Relaxed structures from a DFT study of N on O's site in amorphous In-Ga oxide (In:Ga = 1:1)

They can include metastable forms and reference structures, such as a clean host or a free molecule. Learned potentials proposed many of the starting structures, and made any amorphous part.

A periodic cell (Ga36In36NO107, charge -1), relaxed in HSE06:
180
Lattice="13.1634 0 0 0 13.1634 0 0 0 13.1634" pbc="T T T"
In 8.681 6.813 0.144
O 11.754 3.185 0.391
O 11.848 10.772 0.352
In 0.743 10.157 0.498
Ga 8.517 12.223 0.508
O 7.505 5.196 0.607
Ga 2.236 0.543 0.676
O 2.608 9.166 0.695
O 6.663 12.558 0.693
O 10.317 5.582 0.866
O 10.362 8.18 0.868
O 10.166 0.116 1.067
O 6.202 2.775 1.113
O 1.558 12.083 1.108
O 4.02 0.796 1.251
O 1.11 1.895 1.259
O 9.314 2.856 1.42
Ga 5.547 5.375 1.514
In 2.785 7.281 1.704
Ga 5.93 8.557 1.691
In 4.843 12.022 1.686
O 4.093 4.208 1.941
O 4.847 7.104 1.917
O 7.635 7.771 1.873
O 9.104 11.135 1.878
Ga 10.819 3.853 1.951
Ga 4.691 2.409 2.145
Ga 11.141 6.81 2.147
In 11.216 11.615 2.209
Ga 9.706 1.13 2.547
In 9.075 9.251 2.503
O 5.606 10.187 2.496
O 1.802 5.647 2.557
O 0.37 10.193 2.649
O 7.903 1.115 2.729
In 7.676 3.323 2.748
O 11.832 5.159 2.817
O 12.75 12.78 2.854
O 6.649 5.21 3.045
Ga 1.236 11.868 2.975
In 0.079 1.616 3.098
O 11.173 2.29 3.08
O 3.165 11.498 3.136
Ga 2.642 4.032 3.186
O 12.676 7.478 3.244
O 3.358 2.228 3.446
O 9.791 7.435 3.379
Ga 8.049 6.363 3.459
O 2.465 8.338 3.544
Ga 0.276 5.645 3.559
O 0.836 3.537 3.74
O 9.193 4.864 3.71
O 5.949 2.554 3.823
O 10.686 10.154 3.817
O 5.447 12.636 3.831
Ga 0.679 8.889 3.931
O 10.184 13.075 3.991
O 7.623 9.467 4.069
Ga 3.23 9.953 4.12
Ga 6.273 10.822 4.19
O 1.626 0.171 4.287
In 3.666 0.358 4.537
In 7.143 0.71 4.596
O 3.481 4.553 4.775
O 8.743 2.418 5.008
In 10.972 8.318 4.975
Ga 4.813 3.321 5.07
O 4.783 9.894 5.128
O 1.643 10.272 5.055
O 7.58 11.813 5.108
In 10.644 1.638 5.185
O 7.582 7.05 5.181
In 9.601 11.461 5.184
O 12.696 1.531 5.261
Ga 9.925 4.97 5.441
O 0.771 5.601 5.397
O 12.919 8.585 5.695
Ga 7.996 8.787 5.714
In 0.285 3.476 5.814
O 4.431 1.738 5.942
O 11.021 6.438 5.898
Ga 0.958 0.426 6.032
O 11.168 3.644 6.011
O 4.783 6.885 6.212
O 9.626 9.474 6.223
O 5.858 4.299 6.318
In 2.955 5.804 6.293
Ga 6.776 5.946 6.443
Ga 4.989 8.647 6.5
O 8.471 4.972 6.592
N 7.234 0.995 6.689
O 13.04 12.277 6.657
O 1.473 2.059 6.839
In 7.586 3.093 6.772
In 0.438 10.292 6.75
O 2.837 12.808 6.819
O 10.153 12.95 6.871
In 12.892 6.61 6.968
O 6.742 9.107 6.997
O 1.767 6.918 7.619
Ga 8.841 0.769 7.711
In 3.336 1.615 7.677
O 3.227 4.311 7.806
O 13.126 4.383 7.812
Ga 6.249 0.161 8.016
O 4.179 9.289 8.022
O 5.559 11.623 8.02
In 11.234 3.446 8.148
In 3.375 11.262 8.143
O 9.306 2.547 8.178
O 6.548 6.319 8.264
O 11.991 10.346 8.281
In 11.8 12.577 8.293
O 1.554 10.226 8.47
Ga 6.67 10.233 8.504
O 11.813 1.534 8.731
In 5.05 4.91 8.678
O 12.267 7.493 8.74
O 5.047 1.241 8.847
O 6.792 3.468 8.85
In 1.411 3.663 9.146
O 9.438 7.845 9.056
In 10.168 9.804 9.087
O 8.323 10.687 9.064
O 7.771 0.404 9.194
O 10.396 4.976 9.273
Ga 2.166 6.73 9.39
O 2.451 1.938 9.543
O 4.031 6.73 9.643
Ga 10.83 6.74 9.569
Ga 4.488 8.495 9.69
In 7.65 7.175 9.846
O 6.319 8.884 9.827
In 0.159 9.37 9.816
O 0.205 12.884 9.833
In 8.643 3.742 9.904
O 10.502 11.963 9.943
O 3.301 12.168 10.043
Ga 5.81 2.399 10.087
Ga 12.589 1.327 10.399
O 4.561 3.758 10.397
O 1.914 5.212 10.372
O 1.211 7.768 10.573
In 8.449 12.28 10.601
O 0.101 2.948 10.801
O 6.315 11.545 10.848
Ga 1.633 12.271 10.815
O 7.771 5.387 10.89
O 3.669 9.491 10.899
O 11.41 9.51 10.935
Ga 3.18 1.849 11.22
Ga 4.706 12.279 11.279
O 10.003 3.308 11.413
O 4.919 1.033 11.493
O 7.017 2.821 11.493
O 10.891 6.809 11.457
O 0.672 10.836 11.495
In 11.721 11.659 11.66
O 11.703 0.601 11.836
In 3.464 4.989 11.826
O 8.089 8.02 11.772
In 7.035 9.796 11.799
O 2.083 0.509 11.976
Ga 6.786 4.53 12.229
In 11.184 4.831 12.18
Ga 0.896 6.845 12.184
O 8.716 10.984 12.241
O 8.49 0.54 12.27
O 2.673 3.153 12.404
O 0.013 5.267 12.529
Ga 11.351 8.419 12.454
Ga 3.872 9.672 12.662
In 10.223 1.752 12.793
O 5.227 5.319 12.764
In 0.623 3.252 12.871
O 2.529 6.502 12.924
O 4.114 11.517 12.863
In 6.598 1.275 12.972
O 13.088 8.189 13.043
O 5.603 9.076 13.104

A periodic cell (Ga36In36O108), relaxed in r2SCAN:
180
Lattice="13.1634 0 0 0 13.1634 0 0 0 13.1634" pbc="T T T"
In 8.76 6.726 0.08
O 11.776 10.649 0.297
O 11.836 3.148 0.395
In 0.726 10.164 0.457
Ga 8.55 12.184 0.499
O 7.818 4.973 0.573
Ga 2.238 0.505 0.67
O 2.592 9.197 0.721
O 6.679 12.486 0.669
O 10.46 5.542 0.889
O 10.325 8.152 0.875
O 10.21 0.054 1.043
O 6.131 2.776 0.966
O 1.517 12.07 1.117
O 4.027 0.767 1.232
O 1.175 1.89 1.294
O 9.41 2.8 1.339
Ga 5.3 5.421 1.594
In 2.664 7.316 1.712
Ga 5.897 8.535 1.704
In 4.852 11.985 1.68
Ga 10.89 3.816 1.938
O 3.97 4.146 1.878
O 7.591 7.717 1.884
O 9.085 11.112 1.905
O 4.726 7.156 1.993
Ga 4.673 2.369 2.097
Ga 11.142 6.768 2.183
In 11.227 11.543 2.197
In 7.661 3.402 2.434
Ga 9.732 1.104 2.505
O 1.748 5.622 2.528
In 9.067 9.195 2.459
O 5.649 10.165 2.536
O 7.922 1.169 2.624
O 0.31 10.171 2.607
O 6.56 5.222 2.924
O 12.724 12.734 2.89
O 11.753 5.106 2.996
Ga 1.221 11.833 3.005
In 0.081 1.572 3.103
O 11.165 2.253 3.107
O 3.174 11.482 3.118
Ga 2.587 3.986 3.177
O 12.665 7.453 3.22
Ga 7.984 6.346 3.398
O 9.765 7.389 3.393
O 3.421 2.221 3.498
Ga 0.253 5.624 3.576
O 2.421 8.328 3.591
O 6.008 2.577 3.705
O 0.82 3.506 3.736
O 9.073 4.807 3.679
O 10.687 10.1 3.819
O 5.462 12.652 3.788
Ga 0.633 8.893 3.912
O 10.127 13.029 3.962
Ga 3.216 9.946 4.121
O 7.764 9.633 4.153
Ga 6.272 10.865 4.229
O 1.624 0.191 4.254
In 7.142 0.787 4.509
In 3.673 0.313 4.569
O 3.505 4.563 4.711
Ga 4.832 3.297 4.958
In 10.963 8.298 4.984
O 1.587 10.368 4.972
O 7.482 7.083 5.094
O 4.767 9.909 5.145
In 9.483 11.386 5.092
In 10.639 1.535 5.217
O 8.678 2.233 5.166
O 7.495 11.948 5.209
O 12.696 1.508 5.278
Ga 9.927 4.973 5.364
O 0.783 5.584 5.402
O 12.938 8.563 5.681
Ga 8.006 8.748 5.738
In 0.231 3.468 5.809
O 4.591 1.714 5.914
O 11.034 6.412 5.882
Ga 0.995 0.435 6.03
O 11.114 3.611 5.984
O 5.878 4.276 6.231
O 4.775 6.862 6.203
In 2.946 5.759 6.265
O 9.63 9.448 6.302
Ga 6.737 5.956 6.386
O 8.481 5.035 6.535
Ga 4.972 8.629 6.497
O 13.048 12.298 6.632
In 0.424 10.304 6.713
O 2.867 12.857 6.747
O 7.21 0.977 6.788
O 1.497 2.093 6.812
In 7.606 3.156 6.785
O 10.119 12.99 6.845
In 12.896 6.596 6.985
O 6.728 9.083 6.991
In 3.394 1.774 7.617
O 1.787 6.884 7.622
Ga 8.872 0.781 7.767
O 3.272 4.228 7.777
O 13.102 4.398 7.813
O 4.177 9.293 8.021
O 5.548 11.613 7.976
Ga 6.233 0.122 8.093
In 11.195 3.478 8.138
In 3.354 11.286 8.097
O 9.257 2.561 8.173
O 6.554 6.318 8.221
O 11.99 10.352 8.229
In 11.801 12.593 8.259
O 1.551 10.227 8.438
Ga 6.646 10.209 8.496
O 11.776 1.559 8.722
In 5.063 4.928 8.685
O 12.241 7.508 8.746
O 5.055 1.272 8.82
O 6.786 3.46 8.81
In 10.137 9.776 8.927
O 9.403 7.826 9.033
O 8.306 10.709 8.996
O 7.757 0.403 9.196
In 1.383 3.649 9.16
O 10.364 4.995 9.289
Ga 2.185 6.719 9.395
O 2.483 1.943 9.521
Ga 10.804 6.761 9.606
O 4.054 6.726 9.666
Ga 4.472 8.507 9.695
O 6.31 8.883 9.836
In 0.135 9.355 9.782
O 0.234 12.916 9.756
In 7.621 7.149 9.852
O 10.487 11.973 9.878
In 8.626 3.741 9.95
O 3.297 12.176 10.012
Ga 5.819 2.403 10.089
Ga 12.589 1.325 10.378
O 4.625 3.801 10.434
O 1.953 5.196 10.373
O 1.23 7.775 10.557
In 8.457 12.234 10.586
O 0.101 2.947 10.808
O 6.315 11.531 10.828
Ga 1.618 12.275 10.778
O 7.698 5.364 10.913
O 3.65 9.517 10.894
O 11.382 9.49 10.883
Ga 3.181 1.827 11.209
Ga 4.69 12.246 11.26
O 10.071 3.267 11.375
O 4.925 1.01 11.46
O 7.066 2.778 11.464
O 10.844 6.81 11.5
O 0.647 10.845 11.462
In 11.67 11.613 11.617
O 11.741 0.555 11.819
In 3.528 5.008 11.846
O 8.064 7.985 11.785
In 7.03 9.773 11.821
O 2.068 0.502 11.966
O 8.517 0.492 12.249
In 11.249 4.8 12.154
Ga 0.915 6.849 12.164
O 8.754 10.934 12.232
Ga 6.81 4.451 12.323
O 2.732 3.149 12.399
O 0.067 5.262 12.523
Ga 11.345 8.491 12.485
Ga 3.85 9.66 12.663
In 10.265 1.713 12.769
In 6.603 1.197 12.925
In 0.689 3.241 12.885
O 5.307 5.367 12.867
O 2.57 6.538 12.904
O 4.091 11.512 12.856
O 13.095 8.18 13.031
O 5.574 9.058 13.12
